Relaxed point defects in In2SiO5 (P-1)

Each is one defect in a periodic cell, named by the atoms that it adds and removes. Nearby atoms may have rearranged, and its site needn't be the most stable one. Unless it was free, the lattice is the bulk crystal's, which may come from another functional.

O in place of one In atom (In23O61Si12, charge +1, atomic moments summing to 1.8 μB), loosely relaxed in r2SCAN:
96
Lattice="1.1067 -8.6813 6.2092 4.1474 7.9091 6.1212 -8.9009 -0.4049 6.152" pbc="T T T"
O -0.931 -1.231 2.064
O -2.984 0.178 3.068
In -0.859 2.741 3.849
O 1.145 -3.359 4.042
O -0.244 0.736 4.16
Si 1.255 0.143 4.466
O 2.241 1.433 4.716
O -3.917 -2.573 4.768
O -2.712 2.168 4.918
In -2.134 0.116 5.035
Si -2.379 -3.097 5.061
Si 3.021 5.188 5.073
O -1.46 -1.799 5.483
O -6.453 -0.808 5.702
O 1.19 -0.856 5.779
O -0.165 3.391 5.85
In 2.017 -2.869 5.973
O -2.338 -4.127 6.333
In -4.295 2.065 6.435
O 3.085 4.195 6.362
In -1.957 -6.271 6.469
O -3.64 -0.007 6.604
O 1.384 -7.372 6.926
O -0.956 1.052 6.866
Si -0.069 2.396 7.174
In -7.947 -0.965 7.324
O -7.363 -2.984 7.389
In -0.277 -0.833 7.363
O -6.18 1.768 7.511
O 1.483 1.914 7.487
O 0.252 -3.078 7.647
O 0.74 6.015 7.62
O -4.605 -2.331 7.667
Si -3.686 -0.978 7.909
Si 1.733 7.295 7.883
O -2.17 -1.577 8.21
In -1.929 -3.641 8.347
O -1.253 -5.679 8.418
O -3.569 2.573 8.369
O 4.146 2.562 8.394
In -3.895 4.681 8.386
In 3.82 4.663 8.427
O -0.558 3.119 8.56
O -5.89 -5.239 8.668
O 1.776 -5.473 8.761
O 0.923 -3.248 8.871
In -0.693 5.296 8.984
In -6.047 -3.043 9.069
O 0.599 -0.724 9.174
O -4.257 -0.201 9.211
O 3.46 -0.176 9.197
O -7.084 -1.046 9.305
In -5.329 1.82 9.43
In 2.373 1.825 9.403
In -2.964 -6.535 9.467
O -0.054 -3.57 9.831
O -5.43 4.025 9.845
O 2.262 4.065 9.821
O -3.126 -4.29 9.919
In -2.095 2.472 10.029
In -7.447 -5.866 10.109
O -2.425 4.575 10.056
O -1.496 0.479 10.287
Si 0.023 -0.098 10.532
Si -5.326 -8.489 10.619
O -4.342 -7.194 10.894
O -5.111 -2.985 10.948
O 0.991 1.194 10.865
O 2.628 -2.907 11
In 4.329 -0.272 11.15
O -3.955 1.793 11.089
O 3.733 1.758 11.095
In -3.359 -0.232 11.167
Si -3.578 -3.484 11.277
O -2.671 -2.151 11.528
O -4.97 6.117 11.526
O 0.011 -1.157 11.785
In 0.809 -3.129 12.01
In -1.646 5.051 12.006
O -1.332 2.938 12.111
O -6.757 -5.389 12.236
O -3.523 -4.482 12.558
In -5.495 1.667 12.598
O -4.831 -0.392 12.762
O 2.854 -0.407 12.787
O -2.132 0.588 13.078
In -1.481 -1.322 13.445
Si -1.263 1.936 13.399
Si -6.643 -6.451 13.471
O -0.865 -3.319 13.466
O 0.299 1.456 13.697
O -5.83 -2.692 13.787
Si -4.89 -1.402 14.05
O -3.376 -1.991 14.36
O -0.602 -1.346 15.418
O -2.671 0.036 16.446

O in place of one In atom (In23O61Si12, charge -1), loosely relaxed in r2SCAN:
96
Lattice="1.1067 -8.6813 6.2092 4.1474 7.9091 6.1212 -8.9009 -0.4049 6.152" pbc="T T T"
O -0.949 -1.247 2.074
O -2.988 0.168 3.085
O 1.126 -3.379 4.059
O -0.234 0.756 4.158
Si 1.253 0.132 4.455
O 2.266 1.393 4.721
O -3.926 -2.61 4.762
O -2.688 2.176 4.918
In -2.09 0.133 5.037
Si -2.384 -3.115 5.073
Si 2.984 5.214 5.066
O -1.479 -1.803 5.461
O -6.426 -0.816 5.692
O 1.18 -0.872 5.753
O -0.173 3.388 5.868
In 1.989 -2.906 6.028
O -2.328 -4.106 6.376
In -4.263 2.058 6.421
O 3.083 4.204 6.362
In -1.942 -6.242 6.479
O -3.617 -0.021 6.593
O 1.386 -7.412 6.897
O -0.938 1.028 6.867
Si -0.074 2.388 7.174
In -7.967 -1.007 7.289
O -7.363 -3.013 7.394
In -0.241 -0.855 7.391
O -6.134 1.703 7.439
O 1.49 1.956 7.481
O 0.717 6.02 7.631
O 0.25 -3.001 7.655
O -4.623 -2.32 7.67
Si -3.685 -0.98 7.907
Si 1.717 7.289 7.89
O -2.172 -1.57 8.232
O -1.223 -5.697 8.415
In -1.81 -3.628 8.39
O 4.128 2.549 8.403
O -3.586 2.584 8.359
In 3.789 4.641 8.436
In -3.938 4.693 8.398
O -0.588 3.093 8.563
O -5.911 -5.248 8.685
O 1.945 -5.635 8.811
O 0.968 -3.115 8.937
In -0.706 5.279 8.966
In -6.069 -3.051 9.081
O 0.662 -0.414 9.149
O -4.272 -0.186 9.191
O 3.513 -0.161 9.182
O -7.105 -1.052 9.28
In 2.342 1.717 9.394
In -5.404 1.892 9.418
In -2.934 -6.528 9.474
O 2.253 4.032 9.841
O -3.116 -4.289 9.893
O -0.053 -3.621 9.878
O -5.391 4.03 9.868
In 0.32 -5.878 10.033
In -2.146 2.477 10.029
In -7.478 -5.894 10.128
O -2.423 4.581 10.051
O -1.537 0.499 10.307
Si -5.317 -8.499 10.607
Si 0.005 -0.004 10.552
O -4.321 -7.21 10.872
O -5.127 -3.014 10.94
O 0.932 1.304 10.944
O 2.622 -2.866 11.039
In 4.304 -0.326 11.135
In -3.407 -0.232 11.149
O 3.712 1.719 11.094
O -3.979 1.794 11.074
Si -3.587 -3.496 11.254
O -2.696 -2.149 11.492
O -4.928 6.105 11.524
O -0.003 -1.12 11.751
In 0.828 -3.109 11.952
In -1.644 5.047 12.005
O -1.362 2.936 12.132
O -6.775 -5.433 12.244
O -3.512 -4.491 12.535
In -5.495 1.685 12.593
O -4.846 -0.386 12.749
O 2.842 -0.39 12.816
O -2.135 0.589 13.09
O -0.864 -3.317 13.437
In -1.489 -1.327 13.414
Si -1.27 1.934 13.419
Si -6.615 -6.513 13.468
O 0.295 1.468 13.721
O -5.833 -2.696 13.772
Si -4.906 -1.423 14.031
O -3.367 -1.986 14.323
O -0.609 -1.357 15.399
O -2.661 0.024 16.449

O in place of one In atom (In23O61Si12, charge -3), loosely relaxed in r2SCAN:
96
Lattice="1.1067 -8.6813 6.2092 4.1474 7.9091 6.1212 -8.9009 -0.4049 6.152" pbc="T T T"
O -0.966 -1.254 1.994
O -2.981 0.151 3.084
O 1.065 -3.336 3.934
O -0.19 0.815 3.96
Si 1.3 0.228 4.339
O 2.226 1.569 4.634
O -3.962 -2.658 4.792
O -2.637 2.069 4.944
Si -2.403 -3.182 5.003
Si 2.956 5.187 5.035
O -1.434 -1.917 5.087
In -1.935 0.028 5.084
O 1.346 -0.742 5.581
O -6.494 -0.813 5.682
In 1.648 -2.74 5.932
O -0.175 3.277 5.995
O -2.355 -4.12 6.337
O 3.057 4.189 6.319
In -4.159 1.989 6.443
In -1.97 -6.209 6.492
O -3.607 -0.108 6.562
O -0.576 0.644 6.71
O 1.419 -7.301 6.935
In -7.989 -0.953 7.283
Si -0.116 2.285 7.308
O 0.306 -3.201 7.404
O -7.428 -2.99 7.368
O -1.595 1.453 7.522
O -6.139 1.829 7.463
O 1.497 1.888 7.54
O -4.746 -2.28 7.633
O 0.693 6.018 7.603
Si -3.687 -1.034 7.913
Si 1.689 7.299 7.874
O -1.213 -5.714 8.406
In -1.504 -3.524 8.376
O -2.32 -1.667 8.421
O -3.57 2.594 8.399
In 3.738 4.64 8.417
In -3.91 4.666 8.386
O 1.873 -5.261 8.688
O -5.9 -5.215 8.674
O -0.384 3.164 8.731
In 1.54 -2.895 9.031
In -0.689 5.292 9.023
In -6.081 -3.002 9.076
O -7.017 -0.925 9.153
O 3.479 -0.204 9.21
O -4.3 -0.15 9.157
O 0.7 -1.012 9.418
In 2.358 1.745 9.413
In -5.306 1.864 9.396
In -2.884 -6.478 9.505
O 2.18 3.912 9.767
O -5.437 4.055 9.814
O -3.088 -4.286 9.876
In -2.016 2.408 10
In 0.289 -5.858 10.072
In -7.443 -5.833 10.1
O -2.443 4.533 10.082
O -0.115 -3.78 10.167
O -1.443 0.414 10.403
Si -5.309 -8.476 10.622
Si 0.06 -0.232 10.631
O -4.296 -7.216 10.892
O 2.512 -3.036 10.95
O 1.012 1.104 10.907
O -5.176 -3.07 10.956
In -3.365 -0.285 11.08
O -3.94 1.751 11.088
O 3.739 1.772 11.092
Si -3.618 -3.545 11.236
In 4.348 -0.226 11.171
O -5.056 6.13 11.484
O -2.762 -2.182 11.591
O -0.011 -1.19 11.971
In -1.69 5.014 12.016
O -6.702 -5.353 12.127
In 0.64 -3.273 12.068
O -1.339 2.897 12.128
O -3.483 -4.545 12.526
In -5.535 1.635 12.576
O -4.825 -0.408 12.753
O 2.85 -0.38 12.794
O -2.169 0.592 13.165
Si -6.596 -6.35 13.414
Si -1.262 1.92 13.433
In -1.536 -1.328 13.474
O -0.94 -3.358 13.569
O 0.289 1.43 13.742
O -5.872 -2.695 13.785
Si -4.903 -1.41 14.037
O -3.405 -2.011 14.379
O -4.759 2.131 14.516
O -0.622 -1.362 15.426
O -2.652 0.058 16.436

O in place of one In atom (In23O61Si12, charge -5), loosely relaxed in r2SCAN:
96
Lattice="1.1067 -8.6813 6.2092 4.1474 7.9091 6.1212 -8.9009 -0.4049 6.152" pbc="T T T"
O -0.991 -1.267 1.991
O -2.983 0.191 3.063
O 1.077 -3.377 3.968
O -0.113 0.7 3.974
Si 1.29 0.116 4.403
In -1.888 0.335 4.929
Si -2.42 -3.049 4.988
O -2.832 2.164 5.041
Si 3.018 5.215 5.063
O -1.521 -1.718 5.299
O 1.246 -0.858 5.72
O -6.501 -0.828 5.688
In 1.859 -2.912 5.925
O -2.415 -4.053 6.232
O 3.138 4.185 6.314
In -4.278 1.9 6.427
In -2.101 -6.129 6.454
O -3.542 -0.121 6.605
O -0.176 3.676 6.596
O -0.857 1.006 6.791
O 1.404 -7.341 6.947
O -7.396 -3.006 7.342
In -7.976 -0.976 7.341
Si -0.015 2.293 7.34
O 0.336 -3.045 7.379
In -0.261 -0.982 7.4
O -6.106 1.445 7.374
O 1.596 1.972 7.409
O 0.635 6.091 7.548
O -4.68 -2.361 7.603
Si -3.634 -1.109 7.88
Si 1.659 7.312 7.857
O -2.162 -1.753 8.185
O -1.36 -5.666 8.265
O -3.603 2.491 8.385
O 4.097 2.514 8.382
In -3.864 4.629 8.377
In 3.756 4.628 8.396
O 2.404 -5.288 8.594
O -5.981 -5.233 8.691
In -1.345 -3.66 8.819
In -0.586 4.947 8.781
O 0.634 0.127 8.901
O -0.432 2.74 8.901
In -6.059 -3.077 9.033
In 1.655 -3.408 9.105
O -4.213 -0.328 9.191
O -6.994 -1.093 9.253
O 3.465 -0.25 9.252
In 2.199 1.651 9.397
In -5.431 1.898 9.367
In -2.836 -6.477 9.491
O 2.181 4.076 9.718
O 0.043 -1.927 9.834
O -3.146 -4.271 9.936
O -5.348 4.056 9.86
O -2.38 4.435 10.013
In -7.535 -5.91 10.065
In -2.117 2.31 10.117
O 0.107 -4.377 10.172
O -1.545 0.296 10.368
Si 0.025 -0.342 10.454
Si -5.348 -8.51 10.596
O 0.164 5.306 10.749
O -4.38 -7.217 10.823
O -6.559 0.954 10.83
O -5.19 -3.051 10.969
O 2.598 -2.989 10.962
O 0.982 0.994 11.011
O 3.671 1.785 11.044
In -3.417 -0.358 11.148
O -3.983 1.695 11.059
In 4.283 -0.224 11.229
Si -3.654 -3.576 11.313
O -4.995 6.149 11.519
O -2.756 -2.247 11.613
In 0.475 -3.203 11.849
In -1.635 5.048 11.918
O -6.653 -5.472 12.084
O -0.015 -1.079 12.05
O -1.404 2.892 12.164
O -3.647 -4.571 12.6
In -5.456 1.626 12.586
O -4.883 -0.487 12.792
O 2.863 -0.352 12.804
O -2.281 0.595 13.18
Si -6.478 -6.49 13.352
O -1.02 -3.356 13.54
In -1.475 -1.286 13.534
Si -1.33 1.895 13.458
O 0.181 1.394 13.796
O -5.922 -2.746 13.869
Si -4.921 -1.472 14.102
O -3.419 -2.053 14.381
O -0.671 -1.431 15.446
O -2.715 0.002 16.446

O in place of one In atom (In23O61Si12, charge +2, atomic moments summing to 0.8 μB), loosely relaxed in r2SCAN:
96
Lattice="1.1067 -8.6813 6.2092 4.1474 7.9091 6.1212 -8.9009 -0.4049 6.152" pbc="T T T"
O -0.929 -1.233 2.053
O -2.987 0.172 3.053
In -0.868 2.729 3.841
O 1.14 -3.365 4.031
O -0.245 0.728 4.163
Si 1.254 0.142 4.48
O 2.239 1.435 4.724
O -3.915 -2.564 4.772
O -2.72 2.164 4.913
In -2.144 0.112 5.028
Si -2.378 -3.088 5.067
Si 3.07 5.182 5.098
O -1.454 -1.795 5.49
O -6.463 -0.808 5.705
O 1.196 -0.855 5.799
O -0.165 3.395 5.839
In 1.962 -2.874 5.957
O -2.331 -4.129 6.329
In -4.3 2.062 6.431
O 3.102 4.196 6.376
In -1.96 -6.273 6.469
O -3.641 -0.007 6.606
O 1.379 -7.368 6.929
O -0.965 1.061 6.864
Si -0.074 2.401 7.168
O -7.357 -2.976 7.398
In -7.929 -0.953 7.353
In -0.294 -0.821 7.371
O -6.188 1.766 7.511
O 1.48 1.918 7.48
O 0.257 -3.074 7.649
O 0.74 6.01 7.589
O -4.6 -2.336 7.669
Si -3.683 -0.982 7.908
Si 1.734 7.289 7.871
O -2.167 -1.578 8.217
In -1.943 -3.643 8.349
O -1.261 -5.678 8.416
O 4.131 2.542 8.4
O -3.578 2.57 8.376
In -3.86 4.675 8.374
In 3.834 4.666 8.435
O -0.557 3.129 8.556
O -5.891 -5.239 8.664
O 1.773 -5.463 8.764
O 0.926 -3.254 8.868
In -0.682 5.303 8.99
In -6.034 -3.045 9.074
O 0.625 -0.717 9.168
O -4.256 -0.21 9.214
O 3.412 -0.236 9.192
O -7.074 -1.051 9.326
In -5.326 1.778 9.421
In 2.329 1.882 9.406
In -2.975 -6.538 9.467
O -0.048 -3.568 9.828
O -5.458 4.033 9.842
O 2.262 4.083 9.819
O -3.14 -4.284 9.928
In -2.087 2.476 10.03
In -7.438 -5.87 10.093
O -2.429 4.578 10.053
O -1.485 0.478 10.272
Si 0.032 -0.098 10.527
Si -5.33 -8.492 10.62
O -4.355 -7.191 10.895
O 0.989 1.198 10.867
O -5.131 -2.994 10.983
O 2.66 -2.92 10.999
O 3.725 1.744 11.064
O -3.959 1.796 11.084
In 4.354 -0.257 11.185
In -3.337 -0.225 11.157
Si -3.587 -3.484 11.29
O -2.681 -2.15 11.545
O -4.961 6.124 11.534
O 0.02 -1.166 11.772
In 0.77 -3.149 12.007
In -1.646 5.055 12.007
O -1.331 2.942 12.105
O -6.771 -5.382 12.238
O -3.533 -4.481 12.573
In -5.497 1.667 12.596
O -4.813 -0.387 12.761
O 2.849 -0.416 12.769
O -2.132 0.59 13.065
In -1.457 -1.308 13.443
Si -1.263 1.94 13.392
Si -6.648 -6.445 13.473
O -0.865 -3.315 13.472
O 0.296 1.451 13.693
O -5.809 -2.679 13.792
Si -4.844 -1.39 14.033
O -3.359 -1.992 14.367
O -0.603 -1.347 15.418
O -2.68 0.029 16.436

O in place of one In atom (In23O61Si12, charge -2, atomic moments summing to 0.9 μB), loosely relaxed in r2SCAN:
96
Lattice="1.1067 -8.6813 6.2092 4.1474 7.9091 6.1212 -8.9009 -0.4049 6.152" pbc="T T T"
O -0.991 -1.252 2
O -3.046 0.156 3.022
O 1.058 -3.337 3.946
O -0.219 0.806 3.992
Si 1.291 0.237 4.35
O 2.228 1.567 4.656
O -3.973 -2.638 4.792
Si -2.422 -3.211 4.987
In -2.103 -0.05 4.951
O -2.643 2.035 4.958
Si 2.962 5.172 5.032
O -1.447 -1.945 5.05
O 1.366 -0.767 5.571
O -6.491 -0.787 5.689
In 1.651 -2.761 5.938
O -0.175 3.303 6.056
O -2.363 -4.131 6.327
O 3.051 4.179 6.325
O -0.531 0.485 6.449
In -4.232 2.007 6.424
In -1.981 -6.223 6.492
O -3.583 -0.062 6.599
O 1.407 -7.31 6.936
In -8.001 -0.958 7.289
O 0.304 -3.183 7.414
O -7.436 -2.988 7.382
Si 0.047 2.498 7.424
O -1.01 1.141 7.54
O -6.15 1.82 7.472
O -4.756 -2.258 7.634
O 1.541 1.897 7.565
O 0.677 5.991 7.591
Si 1.666 7.283 7.834
Si -3.688 -1.031 7.921
O -1.219 -5.714 8.405
In -1.509 -3.525 8.366
O -2.314 -1.668 8.398
O -3.502 2.55 8.368
In -3.907 4.647 8.377
In 3.738 4.642 8.431
O 1.851 -5.278 8.687
O -5.887 -5.201 8.693
O -0.468 3.218 8.776
In 1.551 -2.886 9.045
In -0.741 5.38 9.044
In -6.089 -2.982 9.091
O -7.034 -0.906 9.157
O -4.304 -0.16 9.174
O 3.477 -0.209 9.209
O 0.683 -1.02 9.436
In 2.425 1.726 9.445
In -5.295 1.841 9.393
In -2.911 -6.43 9.497
O 2.15 3.885 9.744
O -5.419 4.025 9.816
O -3.093 -4.287 9.889
In 0.281 -5.868 10.051
In -7.425 -5.83 10.111
In -2.074 2.455 10.108
O -2.478 4.56 10.104
O -0.116 -3.799 10.17
O -1.455 0.445 10.358
Si -5.326 -8.461 10.623
Si 0.045 -0.204 10.628
O -4.312 -7.198 10.877
O 2.52 -3.046 10.949
O 1.002 1.128 10.888
O -5.171 -3.04 10.958
In -3.365 -0.296 11.075
O -3.931 1.751 11.086
O 3.759 1.772 11.121
Si -3.625 -3.535 11.24
In 4.356 -0.236 11.176
O -5.046 6.114 11.481
O -2.745 -2.184 11.587
O -0.047 -1.151 11.975
In -1.703 5.045 12.033
O -6.692 -5.364 12.129
In 0.616 -3.229 12.05
O -1.341 2.925 12.151
O -3.507 -4.536 12.533
In -5.481 1.644 12.582
O -4.822 -0.407 12.757
O 2.83 -0.401 12.757
O -2.184 0.618 13.152
Si -6.611 -6.358 13.42
Si -1.267 1.932 13.448
In -1.571 -1.311 13.477
O -0.953 -3.343 13.569
O 0.28 1.432 13.736
O -5.883 -2.699 13.787
Si -4.911 -1.419 14.033
O -3.415 -2.021 14.379
O -4.736 2.138 14.526
O -0.64 -1.341 15.425
O -2.666 0.055 16.427

O in place of one In atom (In23O61Si12, charge -4, atomic moments summing to 0.9 μB), loosely relaxed in r2SCAN:
96
Lattice="1.1067 -8.6813 6.2092 4.1474 7.9091 6.1212 -8.9009 -0.4049 6.152" pbc="T T T"
O -0.98 -1.309 2.008
O -2.996 0.137 3.069
O 1.088 -3.399 3.971
O -0.117 0.656 3.951
Si 1.295 0.111 4.404
O -3.97 -2.657 4.76
In -1.884 0.344 4.941
O -2.84 2.165 5.036
Si 3.003 5.157 5.045
Si -2.389 -3.063 5.077
O -1.525 -1.713 5.358
O -6.497 -0.851 5.703
O 1.262 -0.852 5.731
In 1.853 -2.918 5.919
O -0.136 3.471 6.115
O 3.158 4.164 6.321
O -2.34 -4.057 6.36
In -4.303 1.918 6.421
In -2.013 -6.224 6.503
O -3.576 -0.099 6.608
O -0.851 0.998 6.782
O 1.403 -7.385 6.907
Si -0.029 2.356 7.219
O -7.392 -3.021 7.38
O 0.304 -3.013 7.357
In -7.978 -0.993 7.37
In -0.237 -0.943 7.391
O -6.138 1.542 7.429
O 1.582 2.059 7.453
O -4.65 -2.356 7.647
O 0.661 5.997 7.599
Si -3.641 -1.067 7.894
Si 1.673 7.258 7.876
O -2.151 -1.669 8.229
O -1.292 -5.742 8.316
O -3.576 2.482 8.379
O 4.108 2.492 8.399
In -3.884 4.596 8.378
In 3.757 4.596 8.422
In -1.534 -3.696 8.492
O 2.142 -5.327 8.609
O -5.96 -5.256 8.686
O -0.539 2.956 8.695
O 0.551 0.296 8.905
In -0.683 5.164 8.968
In 1.636 -3.408 9.075
In -6.038 -3.095 9.062
O -4.216 -0.28 9.206
O 3.43 -0.275 9.245
O -6.966 -1.096 9.263
In 2.242 1.693 9.413
In -5.351 1.805 9.391
In -2.845 -6.492 9.506
O 0.41 -1.657 9.66
O -5.4 3.992 9.826
O 2.22 4.039 9.832
O -3.191 -4.274 9.876
In -7.504 -5.935 10.073
O -0.18 -3.813 10.111
In -2.085 2.342 10.067
O -2.43 4.458 10.085
O -1.525 0.336 10.4
Si 0.051 -0.238 10.512
Si -5.347 -8.542 10.609
O -4.388 -7.246 10.827
O -6.566 0.955 10.842
O 2.57 -3.065 10.958
O -5.179 -3.042 10.985
O 1.002 1.052 11.049
O -3.953 1.703 11.088
O 3.695 1.735 11.066
In -3.403 -0.339 11.17
In 4.303 -0.282 11.199
Si -3.633 -3.576 11.279
O -5.007 6.093 11.49
O -2.746 -2.238 11.599
In 0.565 -3.249 11.972
O -0.043 -1.144 11.981
In -1.666 5.005 12.005
O -6.668 -5.479 12.089
O -1.367 2.862 12.159
O -3.608 -4.568 12.57
In -5.475 1.619 12.591
O -4.876 -0.488 12.803
O 2.854 -0.442 12.791
O -2.244 0.562 13.189
Si -6.548 -6.49 13.373
In -1.509 -1.342 13.501
Si -1.299 1.869 13.458
O -0.985 -3.395 13.569
O 0.218 1.37 13.795
O -5.921 -2.769 13.854
Si -4.93 -1.49 14.097
O -3.424 -2.078 14.383
O -0.653 -1.47 15.448
O -2.706 -0.04 16.415

Si in place of one O atom (In24O59Si13, charge +2), loosely relaxed in r2SCAN:
96
Lattice="1.1067 -8.6813 6.2092 4.1474 7.9091 6.1212 -8.9009 -0.4049 6.152" pbc="T T T"
O -0.958 -1.241 2.027
O -2.991 0.186 3.05
In -0.854 2.66 3.837
O -0.241 0.7 4.117
Si 1.279 0.16 4.426
O 2.238 1.474 4.677
O -3.907 -2.609 4.826
O -2.694 2.164 4.934
In -2.168 0.101 5.043
Si 3.03 5.194 5.033
Si -2.36 -3.13 5.071
O -1.444 -1.806 5.365
O 1.256 -0.813 5.734
O -6.469 -0.757 5.797
O -0.003 3.096 5.844
In 1.869 -2.869 5.886
O 3.007 4.194 6.321
O -2.285 -4.135 6.366
In -4.311 2.079 6.447
In -1.922 -6.252 6.498
O -3.739 0.022 6.557
O -0.97 0.917 6.932
O 1.341 -7.288 7.064
Si -0.034 2.213 7.228
In -0.283 -0.986 7.253
In -7.976 -0.93 7.348
O -7.405 -2.979 7.369
O 0.375 -2.984 7.449
O 1.507 1.726 7.562
O -6.223 1.868 7.585
O 0.71 5.996 7.637
O -4.672 -2.285 7.656
Si -3.722 -0.955 7.865
Si 1.709 7.293 7.866
O -2.216 -1.529 8.044
In -1.656 -3.585 8.357
O -3.544 2.592 8.353
In -3.883 4.693 8.394
In 3.804 4.657 8.388
O -1.194 -5.707 8.457
O -0.543 3.099 8.513
O -5.889 -5.272 8.616
O 1.718 -5.162 8.742
In -6.058 -3.046 9.033
In 1.768 -2.944 9.035
In -0.666 5.287 9.077
O 0.629 -0.937 9.211
O -4.223 -0.193 9.22
O 3.476 -0.212 9.187
O -7.055 -1.029 9.271
In -5.273 1.831 9.438
In 2.44 1.84 9.428
In -2.963 -6.53 9.468
O -3.264 -4.401 9.822
O 2.244 4.026 9.809
O -5.422 4.054 9.796
In -2.102 2.512 10.009
In -7.412 -5.881 10.077
O -7.774 -3.79 10.107
O -1.49 0.524 10.091
O -2.422 4.593 10.098
Si 0 -0.039 10.412
Si -5.309 -8.441 10.73
Si -0.98 -2.641 10.721
O 1.022 1.122 10.846
O -4.372 -7.111 10.935
O 2.579 -2.959 10.928
O -5.151 -2.961 10.951
O -3.93 1.807 11.107
O 3.759 1.753 11.108
Si -3.697 -3.642 11.181
In 4.335 -0.268 11.162
In -3.305 -0.209 11.156
O -2.584 -2.348 11.323
O -0.367 -1.207 11.544
O -4.988 6.123 11.51
In -1.672 5.059 12.034
O -1.286 2.924 12.075
O -6.722 -5.38 12.188
In 0.853 -3.532 12.185
O -3.539 -4.489 12.54
In -5.527 1.654 12.575
O -4.78 -0.417 12.705
O 2.8 -0.421 12.758
O -2.099 0.561 12.989
Si -1.23 1.926 13.356
Si -6.669 -6.35 13.495
O -0.927 -3.228 13.642
In -1.423 -1.209 13.719
O 0.301 1.343 13.669
O -5.792 -2.696 13.756
Si -4.847 -1.379 14.021
O -3.342 -1.97 14.305
O -4.742 2.145 14.502
O -0.508 -1.315 15.572
O -2.661 0.018 16.454

Si in place of one O atom (In24O59Si13, charge +4), loosely relaxed in r2SCAN:
96
Lattice="1.1067 -8.6813 6.2092 4.1474 7.9091 6.1212 -8.9009 -0.4049 6.152" pbc="T T T"
O -0.991 -1.189 2.11
O -2.966 0.343 3.157
O 1.08 -3.367 3.934
O -0.259 0.844 4.154
Si 1.249 0.208 4.448
O 2.211 1.519 4.709
O -3.934 -2.572 4.82
Si -2.388 -3.113 5.037
In -2.071 0.124 5.076
Si 2.975 5.203 5.098
O -2.702 2.476 5.245
O -1.462 -1.819 5.411
O -6.472 -0.777 5.688
O 1.178 -0.786 5.745
In 1.776 -2.853 5.847
O -0.102 3.325 5.96
O -2.319 -4.174 6.283
O 2.94 4.218 6.38
In -1.951 -6.278 6.463
In -4.505 1.869 6.485
O -3.622 -0.033 6.557
O -0.957 0.979 6.91
O 1.321 -7.275 7.008
Si -0.02 2.284 7.248
O -7.432 -2.942 7.347
In -7.999 -0.913 7.324
In -0.26 -0.9 7.392
O 0.29 -2.965 7.493
O 1.496 1.74 7.546
O -6.276 1.847 7.573
O -4.655 -2.284 7.664
O 0.626 6.133 7.706
Si -3.682 -0.987 7.894
Si 1.694 7.391 7.963
In -1.685 -3.595 8.193
O -2.176 -1.573 8.198
O -3.638 2.646 8.285
O 4.132 2.569 8.363
In 3.759 4.69 8.41
O -1.187 -5.651 8.51
O -5.862 -5.224 8.64
O -0.545 3.056 8.597
In -3.961 4.705 8.637
O 1.758 -5.099 8.656
In -6.108 -3.016 9.011
In 1.798 -2.9 8.988
In -0.632 5.196 9.053
O 3.447 -0.292 9.186
O -4.229 -0.128 9.163
O -7.102 -0.97 9.279
In -2.992 -6.385 9.443
O 0.576 -1.104 9.358
In 2.411 1.831 9.431
In -5.315 1.83 9.452
O -3.134 -4.159 9.694
O 2.169 4.052 9.757
O -5.52 4.031 9.863
In -7.421 -5.878 10.021
In 0.374 -5.847 10.035
In -2.062 2.433 10.045
O -2.397 4.553 10.056
O -1.434 0.424 10.255
Si -5.331 -8.543 10.552
Si 0.032 -0.209 10.616
O -4.285 -7.263 10.809
O 1.056 1.039 10.84
O -5.195 -3.014 10.914
O 2.543 -2.934 10.913
Si -3.636 -3.358 11.034
In -3.349 -0.161 11.135
O 3.76 1.767 11.09
O -3.94 1.851 11.08
In 4.342 -0.24 11.151
O -2.706 -2.089 11.429
O -5.031 6.131 11.514
Si -1.449 -4.572 11.946
O -0.039 -1.223 11.918
In -1.671 5.067 12.031
O -6.701 -5.36 12.124
In 0.873 -3.147 12.089
O -1.315 2.946 12.078
O -3.159 -4.45 12.234
In -5.509 1.678 12.598
O -4.813 -0.381 12.729
O 2.829 -0.381 12.824
O -2.131 0.607 13.046
O -1.014 -3.676 13.344
Si -6.705 -6.331 13.423
In -1.534 -1.312 13.441
Si -1.245 1.95 13.368
O -5.805 -2.718 13.67
O 0.314 1.448 13.667
Si -4.867 -1.395 13.991
O -3.363 -2.056 14.262
O -0.663 -1.49 15.358
O -2.659 0.016 16.385
